Relaxed structures from a DFT study of these cases:
- an O vacancy with added 2 H near the interface of amorphous Al2O3 on bixbyite In2O3(001)
- an O vacancy near the interface of amorphous Al2O3 on bixbyite In2O3(001)

They can include metastable forms and reference structures, such as a clean host or a free molecule. Learned potentials proposed many of the starting structures, and made any amorphous part.

A periodic cell (Al44H2In48O137, charge +4), relaxed in r2SCAN:
231
Lattice="10.1571 0 0 0 10.1571 0 0 0 26.5713" pbc="T T T"
O 6.543 4.068 0.09
O 2.004 4.55 0.297
O 3.907 9.479 0.332
In 2.707 7.785 0.939
In 7.909 2.715 1.095
In 0.109 4.984 1.069
In 7.627 7.772 1.13
In 0.242 9.846 1.05
In 5.32 0.582 1.228
In 2.733 2.796 1.224
In 5.373 5.444 1.244
O 9.344 1.258 2.08
O 1.224 6.452 2.142
O 6.335 9.113 2.126
O 4.234 4.045 2.217
O 4.029 6.806 2.33
O 1.745 9.182 2.404
O 3.694 1.347 2.532
O 8.774 4.147 2.469
O 6.816 6.355 2.514
O 9.099 8.676 2.458
O 6.537 1.758 2.607
O 1.412 3.636 2.687
In 7.853 0.14 3.289
In 2.681 5.26 3.286
In 10.002 2.684 3.647
In 0.506 7.783 3.623
In 5.539 7.774 3.637
In 4.948 2.687 3.727
In 2.687 0.169 3.957
In 7.82 5.239 4.022
O 1.368 1.712 4.831
O 6.465 3.696 4.807
O 9.139 6.825 4.79
O 4.035 8.742 4.761
O 6.823 9.214 4.844
O 8.767 1.274 4.861
O 3.679 4.157 4.895
O 1.762 6.367 4.891
O 9.23 4.044 5.248
O 6.35 6.46 5.227
O 1.278 9.122 5.207
O 4.119 1.352 5.266
In 0.178 0.508 6.181
In 2.707 2.716 6.172
In 7.8 2.709 6.17
In 5.245 4.914 6.178
In 0.185 5.603 6.168
In 2.698 7.801 6.181
In 7.789 7.796 6.153
In 5.252 9.979 6.152
O 6.348 1.375 7.16
O 1.285 4.075 7.183
O 4.131 6.449 7.178
O 9.225 9.135 7.183
O 6.81 4.128 7.538
O 8.777 6.382 7.545
O 1.732 1.304 7.606
O 9.125 1.745 7.631
O 6.45 8.763 7.598
O 3.671 9.214 7.578
O 4.031 3.66 7.659
O 1.396 6.866 7.693
In 7.764 0.186 8.311
In 2.716 5.243 8.344
In 0.501 2.745 8.692
In 5.587 2.709 8.7
In 4.926 7.789 8.67
In 9.979 7.798 8.71
In 7.792 5.25 9.018
In 2.715 0.2 9.092
O 6.455 6.83 9.827
O 6.834 1.283 9.919
O 9.136 3.692 9.86
O 3.71 6.324 9.928
O 8.694 9.222 9.903
O 4.049 1.754 9.967
O 1.732 4.19 9.962
O 1.326 8.811 10.065
O 6.365 4.06 10.279
O 9.236 6.474 10.324
O 1.264 1.416 10.38
O 4.096 9.137 10.351
In 2.738 7.694 11.142
In 10.127 10.129 11.128
In 5.281 0.511 11.226
In 7.761 2.747 11.227
In 0.158 4.925 11.241
In 5.288 5.597 11.217
In 7.793 7.776 11.229
In 2.691 2.791 11.273
O 4.137 4.112 12.235
O 6.384 9.122 12.198
O 1.283 6.559 12.348
O 9.155 1.423 12.377
O 6.386 1.797 12.626
O 8.717 4.189 12.586
O 6.807 6.375 12.583
O 1.364 3.77 12.743
O 4.006 6.957 12.716
O 9.326 8.833 12.66
O 3.501 1.347 12.823
In 7.707 0.129 13.397
In 2.728 5.367 13.462
In 4.922 2.826 13.789
In 9.927 2.88 13.827
In 5.616 7.704 13.832
In 0.307 7.562 13.932
In 7.779 5.28 14.143
In 2.471 0.593 14.374
O 3.684 4.241 14.886
O 8.761 6.997 14.876
O 6.872 9.001 14.887
O 3.947 9.049 14.993
O 6.616 3.553 15.066
O 0.922 9.377 15.079
O 5.546 1.242 15.193
O 8.495 1.155 15.178
O 0.872 1.691 15.181
O 1.963 6.835 15.17
H 3.357 8.294 15.21
O 9.247 4.194 15.292
O 6.027 6.103 15.271
Al 7.039 1.962 15.768
H 1.33 8.964 15.868
Al 7.909 8.111 15.964
Al 9.867 0.42 16.115
Al 4.64 0.144 16.191
O 3.142 1.116 16.326
Al 6.076 4.717 16.34
O 1.487 3.932 16.438
Al 3.156 4.549 16.521
Al 1.749 2.147 16.848
Al 9.984 4.646 16.797
O 9.158 9.066 16.829
Al 1.654 6.87 16.924
O 4.716 3.897 17.18
O 0.01 6.356 17.239
O 7.53 4.786 17.419
O 7.094 7.561 17.385
O 7.174 1.993 17.506
O 0.5 1.096 17.589
O 2.923 5.899 17.644
O 5.53 9.814 17.565
O 1.458 8.396 17.828
Al 9.812 8.15 18.348
O 2.435 2.836 18.439
O 9.7 3.779 18.365
Al 7.624 6.25 18.434
Al 7.944 3.258 18.544
Al 5.845 8.214 18.606
Al 6.448 0.76 18.719
Al 4.192 3.123 18.691
O 4.103 7.918 18.868
Al 0.718 0.701 19.35
Al 2.58 8.682 19.259
O 4.935 1.669 19.356
Al 1.062 3.596 19.424
O 6.191 6.531 19.362
Al 3.357 6.167 19.489
O 8.907 6.958 19.453
O 6.799 9.384 19.597
O 9.72 9.515 19.57
O 2.419 0.222 19.68
O 6.817 3.877 19.71
O 4.255 4.512 19.728
O 7.707 1.504 19.899
O 0.338 2.184 20.243
O 1.826 4.935 20.205
O 2.061 7.328 20.224
Al 5.954 5.318 20.637
Al 8.223 9.815 20.673
Al 3.971 0.957 20.815
Al 6.544 2.568 20.968
O 4.311 6.31 21.184
Al 8.599 6.79 21.288
O 3.141 2.444 21.508
Al 3.767 4.177 21.505
Al 1.664 6.177 21.642
O 5.607 1.211 21.726
Al 9.364 2.281 21.685
O 7.345 5.667 21.707
O 5.498 3.943 21.837
O 7.905 8.373 21.795
O 3.744 9.508 21.752
O 9.18 0.532 21.988
O 10.071 6.12 22.021
O 7.832 2.964 22.089
Al 4.021 7.736 22.223
O 0.215 3.422 22.559
O 2.534 4.675 22.655
O 2.413 7.368 22.829
O 1.492 0.981 22.918
Al 1.882 2.861 22.863
Al 6.987 4.229 23.127
Al 2.935 0.006 23.2
Al 0.019 0.063 23.404
Al 9.986 4.981 23.448
Al 6.973 8.296 23.372
Al 5.762 1.179 23.496
O 5.248 7.758 23.491
O 0.132 8.564 23.94
O 6.939 10.027 23.98
O 4.12 0.942 24.09
O 6.208 2.733 24.152
O 8.461 4.665 24.188
O 6.158 5.414 24.153
O 7.987 7.364 24.436
Al 1.78 7.709 24.54
O 1.734 3.158 24.628
O 0.909 5.881 24.566
O 2.518 9.359 24.648
O 9.522 1.078 24.755
Al 4.869 6.368 24.899
Al 2.381 4.899 25.196
O 4.159 4.597 25.313
Al 7.509 5.786 25.294
Al 7.962 0.373 25.377
O 3.168 6.815 25.428
Al 9.475 7.78 25.401
Al 0.51 2.262 25.574
Al 5.317 3.276 25.578
Al 3.256 0.484 25.747
O 6.053 6.753 26.287
O 0.912 8.08 26.315
O 8.646 9.167 26.301
O 4.258 2.015 26.419
O 1.625 1.173 26.523
O 6.969 1.204 26.5
O 9.636 3.245 26.548
O 8.825 6.352 26.549

A periodic cell (Al44H2In48O137, charge +4), relaxed in r2SCAN:
231
Lattice="10.1571 0 0 0 10.1571 0 0 0 26.5713" pbc="T T T"
O 6.552 4.08 0.085
O 2.01 4.551 0.31
O 3.911 9.487 0.335
In 2.712 7.792 0.943
In 7.912 2.723 1.095
In 0.112 4.99 1.073
In 7.628 7.775 1.133
In 0.243 9.851 1.051
In 5.324 0.589 1.228
In 2.736 2.796 1.23
In 5.373 5.448 1.246
O 9.345 1.263 2.077
O 1.226 6.457 2.143
O 6.334 9.117 2.123
O 4.237 4.047 2.219
O 4.03 6.808 2.333
O 1.746 9.185 2.403
O 3.695 1.348 2.533
O 8.774 4.152 2.469
O 6.815 6.359 2.514
O 9.098 8.682 2.458
O 6.538 1.765 2.606
O 1.412 3.639 2.691
In 7.851 0.144 3.286
In 2.68 5.263 3.286
In 10 2.688 3.646
In 0.503 7.785 3.621
In 5.535 7.778 3.634
In 4.946 2.689 3.728
In 2.682 0.171 3.956
In 7.815 5.242 4.021
O 1.363 1.712 4.827
O 6.46 3.702 4.803
O 9.133 6.826 4.784
O 4.027 8.74 4.758
O 6.816 9.218 4.836
O 8.761 1.279 4.855
O 3.674 4.159 4.896
O 1.756 6.366 4.89
O 9.226 4.045 5.246
O 6.34 6.462 5.225
O 1.274 9.123 5.202
O 4.111 1.354 5.264
In 7.78 7.798 6.144
In 5.24 9.977 6.143
In 0.169 0.508 6.173
In 2.699 2.719 6.169
In 7.793 2.712 6.163
In 5.237 4.917 6.178
In 0.178 5.605 6.165
In 2.688 7.8 6.178
O 6.335 1.378 7.145
O 1.278 4.077 7.182
O 4.117 6.447 7.184
O 9.214 9.134 7.16
O 6.8 4.126 7.53
O 8.766 6.38 7.534
O 1.72 1.305 7.596
O 9.114 1.746 7.624
O 6.431 8.762 7.585
O 3.655 9.214 7.569
O 4.021 3.661 7.66
O 1.387 6.866 7.695
In 7.744 0.19 8.288
In 2.705 5.242 8.352
In 0.491 2.749 8.683
In 5.576 2.703 8.694
In 4.906 7.795 8.665
In 9.961 7.796 8.7
In 7.786 5.246 9.006
In 2.694 0.193 9.081
O 9.125 3.69 9.849
O 6.433 6.825 9.805
O 6.813 1.277 9.913
O 3.694 6.32 9.947
O 8.664 9.216 9.85
O 4.029 1.745 9.953
O 1.725 4.188 9.97
O 1.3 8.81 10.073
O 6.361 4.058 10.261
O 9.211 6.473 10.32
O 4.074 9.136 10.34
O 1.245 1.412 10.359
In 10.076 10.145 11.082
In 5.25 0.52 11.235
In 7.748 2.746 11.22
In 0.133 4.925 11.237
In 5.29 5.586 11.203
In 2.726 7.705 11.15
In 7.739 7.793 11.198
In 2.676 2.755 11.267
O 4.159 4.073 12.212
O 6.32 9.123 12.21
O 9.139 1.425 12.352
O 1.268 6.579 12.375
O 9.177 8.844 12.54
O 6.376 1.812 12.618
O 8.715 4.172 12.584
O 6.785 6.367 12.574
O 1.349 3.753 12.717
O 3.977 6.958 12.749
O 3.514 1.337 12.843
In 2.756 5.292 13.341
In 7.67 0.144 13.395
In 4.919 2.803 13.827
In 9.923 2.835 13.832
In 0.236 7.73 13.817
In 5.62 7.692 13.848
In 7.799 5.286 14.128
In 2.451 0.498 14.357
O 8.802 6.995 14.85
O 3.659 4.268 14.876
O 6.909 8.979 14.879
O 0.91 9.378 14.863
O 4.024 9.039 15.05
O 6.657 3.549 15.079
O 8.57 1.148 15.154
O 5.633 1.226 15.176
O 0.936 1.722 15.181
H 1.034 5.777 15.217
O 1.673 6.517 15.237
O 9.319 4.241 15.259
O 6.065 6.097 15.29
H 3.435 8.388 15.451
Al 7.12 1.953 15.763
Al 10.02 0.31 16.016
Al 7.952 8.097 15.956
Al 4.684 0.192 16.195
O 3.202 1.164 16.286
Al 6.127 4.709 16.361
O 1.466 3.962 16.501
Al 3.147 4.582 16.525
Al 1.775 2.15 16.824
O 9.2 9.052 16.814
Al 9.882 4.592 16.868
Al 1.537 6.871 17.076
O 4.72 3.937 17.178
O 10.074 6.3 17.307
O 7.611 4.77 17.42
O 7.148 7.571 17.398
O 7.175 1.989 17.502
O 0.564 1.046 17.555
O 2.917 5.953 17.64
O 5.548 9.815 17.571
O 1.401 8.365 17.974
O 2.455 2.822 18.443
O 9.694 3.707 18.418
Al 7.683 6.248 18.437
Al 9.752 8.238 18.398
Al 7.954 3.176 18.621
Al 5.873 8.214 18.609
Al 6.451 0.764 18.715
Al 4.207 3.132 18.683
O 4.123 7.93 18.887
Al 0.749 0.713 19.325
O 6.217 6.519 19.336
Al 2.598 8.681 19.318
O 4.948 1.679 19.358
Al 1.088 3.579 19.433
Al 3.39 6.179 19.508
O 8.908 7.011 19.501
O 6.814 9.402 19.611
O 9.699 9.58 19.602
O 2.443 0.227 19.703
O 6.801 3.89 19.706
O 4.248 4.516 19.733
O 7.717 1.554 19.879
O 1.812 4.946 20.195
O 0.374 2.168 20.268
O 2.13 7.325 20.299
Al 5.973 5.333 20.639
Al 8.221 9.828 20.708
Al 3.979 0.958 20.814
Al 6.541 2.587 20.978
O 4.364 6.313 21.194
Al 8.609 6.807 21.32
O 3.159 2.442 21.523
Al 3.786 4.171 21.511
O 5.626 1.21 21.726
Al 9.382 2.289 21.696
O 7.358 5.675 21.715
Al 1.675 6.163 21.665
O 5.512 3.947 21.843
O 7.902 8.386 21.822
O 3.757 9.507 21.762
O 9.162 0.549 22.018
O 10.081 6.127 22.044
O 7.847 2.982 22.08
Al 4.028 7.732 22.23
O 0.226 3.428 22.575
O 2.545 4.676 22.644
O 1.495 0.983 22.923
Al 1.893 2.862 22.869
O 2.433 7.353 22.86
Al 6.997 4.239 23.131
Al 2.94 0.007 23.204
Al 0.022 0.068 23.416
Al 6.97 8.302 23.393
Al 5.767 1.182 23.5
Al 9.992 4.983 23.464
O 5.248 7.764 23.51
O 0.137 8.566 23.944
O 6.938 10.032 23.995
O 4.125 0.948 24.091
O 6.216 2.738 24.151
O 8.465 4.667 24.198
O 6.163 5.418 24.158
O 7.99 7.363 24.445
O 1.748 3.162 24.634
O 0.919 5.878 24.58
Al 1.789 7.713 24.555
O 2.521 9.366 24.655
O 9.529 1.083 24.768
Al 4.873 6.376 24.904
Al 2.388 4.903 25.213
O 4.164 4.603 25.313
Al 7.51 5.784 25.306
Al 7.966 0.381 25.385
Al 9.477 7.785 25.407
O 3.174 6.821 25.453
Al 0.519 2.269 25.58
Al 5.323 3.283 25.577
Al 3.262 0.492 25.75
O 6.057 6.758 26.293
O 0.914 8.085 26.319
O 8.647 9.172 26.304
O 4.264 2.024 26.419
O 1.631 1.18 26.529
O 6.972 1.215 26.503
O 9.642 3.254 26.55
O 8.829 6.356 26.556

A periodic cell (Al44H2In48O137, charge +4), relaxed in r2SCAN:
231
Lattice="10.1571 0 0 0 10.1571 0 0 0 26.5713" pbc="T T T"
O 6.527 4.055 0.112
O 2 4.553 0.309
O 3.897 9.483 0.344
In 2.7 7.787 0.946
In 7.898 2.711 1.099
In 0.096 4.982 1.071
In 7.613 7.769 1.128
In 0.231 9.85 1.053
In 5.312 0.583 1.231
In 2.719 2.791 1.23
In 5.357 5.439 1.243
O 9.326 1.254 2.087
O 1.204 6.448 2.148
O 6.317 9.106 2.127
O 4.215 4.044 2.225
O 4.011 6.799 2.334
O 1.723 9.174 2.41
O 3.672 1.338 2.538
O 8.755 4.146 2.473
O 6.796 6.355 2.515
O 9.078 8.675 2.46
O 6.518 1.753 2.614
O 1.391 3.626 2.692
In 7.828 0.13 3.289
In 2.655 5.253 3.285
In 0.471 7.772 3.622
In 5.51 7.769 3.634
In 4.916 2.676 3.728
In 9.975 2.68 3.65
In 2.652 0.162 3.959
In 7.784 5.23 4.021
O 1.326 1.696 4.838
O 6.426 3.69 4.803
O 9.099 6.818 4.794
O 3.994 8.726 4.764
O 6.786 9.207 4.847
O 8.731 1.262 4.863
O 3.636 4.143 4.897
O 1.718 6.348 4.896
O 6.305 6.45 5.228
O 1.232 9.109 5.208
O 4.074 1.341 5.271
O 9.189 4.031 5.251
In 5.202 9.961 6.148
In 0.127 0.488 6.183
In 2.66 2.704 6.172
In 7.753 2.692 6.162
In 5.196 4.905 6.173
In 0.138 5.591 6.169
In 2.644 7.784 6.178
In 7.742 7.784 6.155
O 6.297 1.358 7.148
O 1.232 4.058 7.188
O 4.066 6.427 7.177
O 9.176 9.116 7.202
O 6.755 4.104 7.524
O 8.721 6.362 7.54
O 1.67 1.282 7.611
O 9.067 1.726 7.633
O 6.385 8.745 7.601
O 3.597 9.197 7.577
O 3.975 3.648 7.657
O 1.342 6.857 7.712
In 7.702 0.17 8.306
In 2.654 5.218 8.356
In 0.447 2.724 8.69
In 5.523 2.686 8.684
In 4.842 7.772 8.658
In 9.91 7.762 8.73
In 7.736 5.221 9.001
In 2.621 0.157 9.095
O 6.36 6.792 9.791
O 6.753 1.261 9.91
O 3.956 1.72 9.924
O 9.079 3.661 9.851
O 3.636 6.295 9.939
O 8.608 9.188 9.909
O 1.671 4.153 9.978
O 1.22 8.769 10.16
O 6.309 4.049 10.251
O 9.149 6.43 10.324
O 4.011 9.106 10.342
O 1.164 1.37 10.391
In 5.166 0.513 11.213
In 7.702 2.731 11.192
In 5.23 5.562 11.219
In 2.684 7.662 11.169
In 7.631 7.751 11.175
In 10.004 10.106 11.151
In 2.622 2.71 11.278
In 0.085 4.889 11.254
O 4.097 4.036 12.203
O 6.308 9.181 12.218
O 8.999 1.296 12.409
O 1.256 6.484 12.433
O 6.248 1.924 12.548
O 8.681 4.102 12.594
O 6.727 6.376 12.588
O 9.229 8.493 12.573
O 1.304 3.695 12.725
O 3.957 6.901 12.707
O 3.502 1.314 12.835
H 8.626 8.599 13.333
In 2.733 5.226 13.351
In 7.338 0.387 13.524
In 4.848 2.798 13.863
In 9.908 2.768 13.858
In 5.517 7.73 13.896
In 7.776 5.271 14.111
In 0.434 7.513 14.053
In 2.526 0.333 14.364
O 0.786 9.412 14.713
O 7.072 8.905 14.764
O 3.745 4.347 14.886
O 8.844 6.921 14.868
O 4.056 9.031 14.968
O 5.792 1.175 15.122
O 1.008 1.67 15.136
O 6.604 3.578 15.085
O 8.587 1.218 15.185
H 2.916 7.68 15.151
O 9.242 4.142 15.289
O 6.082 6.152 15.288
O 2.208 6.99 15.306
Al 7.17 2.053 15.829
Al 10.04 0.325 15.975
Al 8.012 8.066 15.953
Al 4.738 0.111 16.097
O 3.321 1.211 16.211
Al 6.098 4.767 16.348
O 1.56 3.941 16.363
Al 3.195 4.594 16.54
Al 10.078 4.64 16.731
Al 1.851 2.13 16.753
O 9.248 9.047 16.793
O 0.123 6.343 17.112
Al 1.727 6.986 17.071
O 4.75 3.932 17.181
O 7.551 4.835 17.422
O 7.147 7.603 17.376
O 0.625 1.05 17.512
O 5.598 9.849 17.529
O 7.223 2.049 17.555
O 2.967 5.921 17.695
O 1.454 8.422 18.026
O 9.755 3.819 18.32
O 2.473 2.863 18.389
Al 7.666 6.3 18.43
Al 9.814 8.281 18.387
Al 7.994 3.357 18.518
Al 5.871 8.249 18.589
Al 6.479 0.781 18.727
Al 4.223 3.134 18.682
O 4.135 7.959 18.897
Al 0.769 0.745 19.293
O 6.224 6.549 19.347
O 4.97 1.691 19.364
Al 1.106 3.623 19.389
O 8.968 7.003 19.43
Al 2.632 8.718 19.382
Al 3.414 6.178 19.529
O 6.817 9.393 19.596
O 9.716 9.615 19.582
O 2.459 0.273 19.723
O 6.886 3.896 19.73
O 4.297 4.512 19.739
O 7.715 1.479 19.962
O 0.359 2.218 20.203
O 1.859 4.952 20.201
O 2.162 7.336 20.325
Al 6.006 5.336 20.64
Al 8.225 9.875 20.69
Al 3.994 0.979 20.822
Al 6.58 2.574 20.978
O 4.382 6.306 21.204
Al 8.64 6.825 21.287
O 3.172 2.461 21.525
Al 3.815 4.182 21.519
O 5.62 1.224 21.74
Al 9.391 2.298 21.663
O 7.389 5.7 21.706
Al 1.702 6.165 21.677
O 5.546 3.953 21.843
O 7.932 8.403 21.794
O 3.763 9.508 21.754
O 9.209 0.559 22.008
O 10.102 6.137 22.026
O 7.863 2.975 22.107
Al 4.045 7.735 22.229
O 0.242 3.438 22.547
O 2.569 4.683 22.657
O 1.518 0.994 22.929
Al 1.904 2.871 22.866
O 2.455 7.356 22.871
Al 7.005 4.227 23.14
Al 2.955 0.007 23.205
Al 0.04 0.079 23.412
Al 9.997 4.988 23.445
Al 6.991 8.309 23.365
Al 5.776 1.185 23.506
O 5.268 7.77 23.504
O 0.148 8.575 23.945
O 6.955 10.036 23.982
O 4.137 0.94 24.103
O 6.217 2.74 24.166
O 8.476 4.674 24.196
O 6.17 5.42 24.156
O 8.001 7.375 24.433
O 1.739 3.17 24.633
O 0.921 5.884 24.569
Al 1.795 7.716 24.555
O 2.524 9.368 24.656
O 9.533 1.082 24.769
Al 4.878 6.377 24.902
Al 2.386 4.905 25.21
O 4.165 4.605 25.32
Al 7.522 5.805 25.286
Al 7.97 0.378 25.381
Al 9.484 7.791 25.402
O 3.178 6.822 25.457
Al 0.513 2.272 25.578
Al 5.313 3.275 25.587
Al 3.256 0.488 25.754
O 6.063 6.753 26.293
O 0.915 8.085 26.321
O 8.648 9.17 26.306
O 4.252 2.019 26.427
O 1.623 1.18 26.532
O 6.967 1.197 26.506
O 8.828 6.359 26.55
O 9.631 3.244 26.557

A periodic cell (Al44H2In48O137, charge +4), relaxed in r2SCAN:
231
Lattice="10.1571 0 0 0 10.1571 0 0 0 26.5713" pbc="T T T"
O 6.52 4.047 0.115
O 1.988 4.583 0.305
O 3.881 9.481 0.353
In 2.689 7.783 0.932
In 0.219 9.837 1.031
In 7.887 2.703 1.08
In 0.08 4.986 1.051
In 7.59 7.764 1.101
In 5.3 0.585 1.223
In 2.705 2.803 1.2
In 5.315 5.433 1.202
O 9.313 1.237 2.079
O 6.306 9.105 2.119
O 4.197 4.046 2.225
O 1.178 6.434 2.187
O 3.983 6.797 2.337
O 1.702 9.171 2.417
O 3.656 1.347 2.53
O 8.746 4.135 2.46
O 6.763 6.344 2.494
O 9.054 8.664 2.455
O 6.507 1.75 2.617
O 1.385 3.61 2.691
In 7.815 0.123 3.278
In 2.635 5.244 3.279
In 9.961 2.65 3.618
In 0.443 7.785 3.619
In 5.513 7.764 3.608
In 4.9 2.676 3.715
In 2.633 0.181 3.942
In 7.742 5.208 3.981
O 4.011 8.751 4.727
O 1.312 1.702 4.847
O 6.404 3.682 4.807
O 9.069 6.795 4.772
O 6.782 9.2 4.844
O 8.724 1.238 4.866
O 3.62 4.157 4.898
O 1.683 6.338 4.961
O 9.153 3.981 5.21
O 6.3 6.45 5.229
O 1.233 9.102 5.222
O 4.062 1.343 5.271
In 0.072 5.513 6.087
In 2.712 7.787 6.092
In 7.743 7.786 6.148
In 5.208 9.975 6.144
In 0.124 0.495 6.2
In 2.652 2.716 6.167
In 7.733 2.672 6.161
In 5.198 4.904 6.175
O 6.288 1.367 7.16
O 1.237 4.157 7.215
O 4.042 6.425 7.179
O 9.157 9.122 7.218
O 6.774 4.13 7.528
O 8.824 6.351 7.538
O 1.674 1.335 7.614
O 9.072 1.741 7.638
O 4.001 3.629 7.64
O 6.384 8.753 7.592
O 3.559 9.174 7.582
O 1.481 7.059 7.975
In 7.689 0.197 8.338
In 2.732 5.153 8.415
H 2.04 7.668 8.481
In 5.545 2.708 8.725
In 0.442 2.751 8.722
In 4.862 7.789 8.683
In 9.79 7.814 8.81
In 7.743 5.238 9.03
In 2.636 0.222 9.115
O 6.38 6.823 9.809
O 6.752 1.297 9.924
O 3.958 1.763 9.94
O 9.085 3.691 9.873
O 3.642 6.344 9.93
O 1.677 4.153 9.985
O 8.583 9.231 9.954
O 1.228 8.798 10.126
O 6.314 4.083 10.268
O 9.116 6.448 10.348
O 4.009 9.14 10.335
O 1.17 1.392 10.404
In 7.713 2.761 11.237
In 2.69 7.701 11.212
In 10.022 10.127 11.197
In 5.151 0.545 11.257
In 2.623 2.738 11.345
In 0.098 4.922 11.296
In 5.227 5.592 11.27
In 7.617 7.78 11.262
O 4.079 4.08 12.219
O 6.311 9.221 12.231
O 8.998 1.321 12.426
O 1.263 6.517 12.361
O 6.247 1.953 12.56
O 8.692 4.13 12.626
O 6.722 6.397 12.627
O 9.303 8.508 12.569
O 3.984 6.929 12.695
O 3.506 1.308 12.832
O 1.302 3.737 12.751
In 2.719 5.308 13.446
H 8.768 8.7 13.36
In 7.33 0.413 13.563
In 4.852 2.809 13.882
In 9.936 2.795 13.912
In 5.476 7.753 13.977
In 0.495 7.447 14.11
In 7.781 5.296 14.154
In 2.567 0.294 14.405
O 7.087 8.922 14.776
O 0.825 9.37 14.751
O 3.752 4.276 14.874
O 8.845 6.942 14.879
O 4.155 9.139 14.949
O 5.849 1.229 15.146
O 1.052 1.656 15.138
O 6.64 3.615 15.101
O 8.629 1.243 15.196
O 2.045 6.545 15.229
O 9.273 4.181 15.335
O 6.047 6.161 15.31
Al 7.229 2.102 15.849
Al 10.076 0.312 15.988
Al 8.029 8.092 15.966
Al 4.788 0.169 16.114
O 3.36 1.244 16.238
O 1.566 3.93 16.436
Al 6.085 4.78 16.368
Al 3.172 4.678 16.478
Al 1.881 2.139 16.78
Al 10.111 4.697 16.779
O 9.266 9.052 16.803
Al 1.758 6.991 16.935
O 4.719 3.968 17.17
O 0.107 6.416 17.227
O 7.543 4.849 17.436
O 7.151 7.61 17.379
O 0.639 1.058 17.514
O 5.628 9.875 17.547
O 7.259 2.071 17.575
O 2.972 5.959 17.69
O 1.52 8.437 17.922
Al 9.887 8.179 18.347
O 2.475 2.822 18.448
O 9.769 3.861 18.362
Al 7.664 6.312 18.44
Al 8.014 3.39 18.529
Al 5.891 8.267 18.592
Al 6.51 0.795 18.741
Al 4.217 3.151 18.664
O 4.164 7.972 18.915
Al 0.776 0.721 19.283
Al 2.631 8.709 19.317
O 4.998 1.726 19.375
Al 1.122 3.598 19.417
O 6.228 6.56 19.366
Al 3.449 6.209 19.493
O 8.959 6.983 19.458
O 6.837 9.398 19.604
O 9.76 9.55 19.562
O 2.473 0.255 19.718
O 6.904 3.9 19.748
O 4.317 4.535 19.717
O 7.74 1.472 19.987
O 0.352 2.189 20.203
O 1.903 4.896 20.272
O 2.135 7.322 20.262
Al 5.994 5.324 20.636
Al 8.264 9.841 20.668
Al 3.978 0.984 20.806
Al 6.557 2.565 20.971
O 4.356 6.309 21.204
Al 8.626 6.804 21.283
O 3.15 2.463 21.521
Al 3.766 4.203 21.489
Al 9.362 2.28 21.639
Al 1.696 6.174 21.648
O 5.597 1.221 21.741
O 7.367 5.691 21.731
O 5.512 3.95 21.836
O 7.938 8.387 21.798
O 3.762 9.512 21.766
O 9.217 0.537 22.002
O 10.098 6.126 22.018
O 7.839 2.958 22.117
Al 4.036 7.743 22.217
O 0.226 3.418 22.54
O 2.575 4.682 22.719
O 2.436 7.365 22.844
Al 1.895 2.87 22.866
O 1.516 0.993 22.954
Al 6.988 4.228 23.12
Al 2.954 0.008 23.207
Al 0.037 0.073 23.407
Al 9.991 4.976 23.429
Al 6.987 8.299 23.351
Al 5.765 1.181 23.497
O 5.26 7.756 23.5
O 0.143 8.569 23.952
O 6.94 10.023 23.979
O 4.133 0.933 24.119
O 6.207 2.73 24.169
O 8.469 4.668 24.189
O 6.151 5.397 24.169
O 7.987 7.366 24.435
Al 1.784 7.711 24.528
O 1.722 3.169 24.642
O 0.892 5.895 24.574
O 2.519 9.358 24.655
O 9.52 1.066 24.772
Al 4.871 6.386 24.886
Al 2.375 4.907 25.184
Al 7.516 5.791 25.272
Al 7.957 0.361 25.37
O 4.159 4.613 25.376
O 3.166 6.823 25.433
Al 9.481 7.769 25.391
Al 0.498 2.259 25.566
Al 5.308 3.275 25.578
Al 3.248 0.48 25.748
O 6.049 6.761 26.288
O 0.903 8.078 26.337
O 8.639 9.153 26.299
O 4.246 2.017 26.431
O 1.613 1.175 26.53
O 6.964 1.175 26.512
O 8.815 6.345 26.549
O 9.629 3.231 26.561
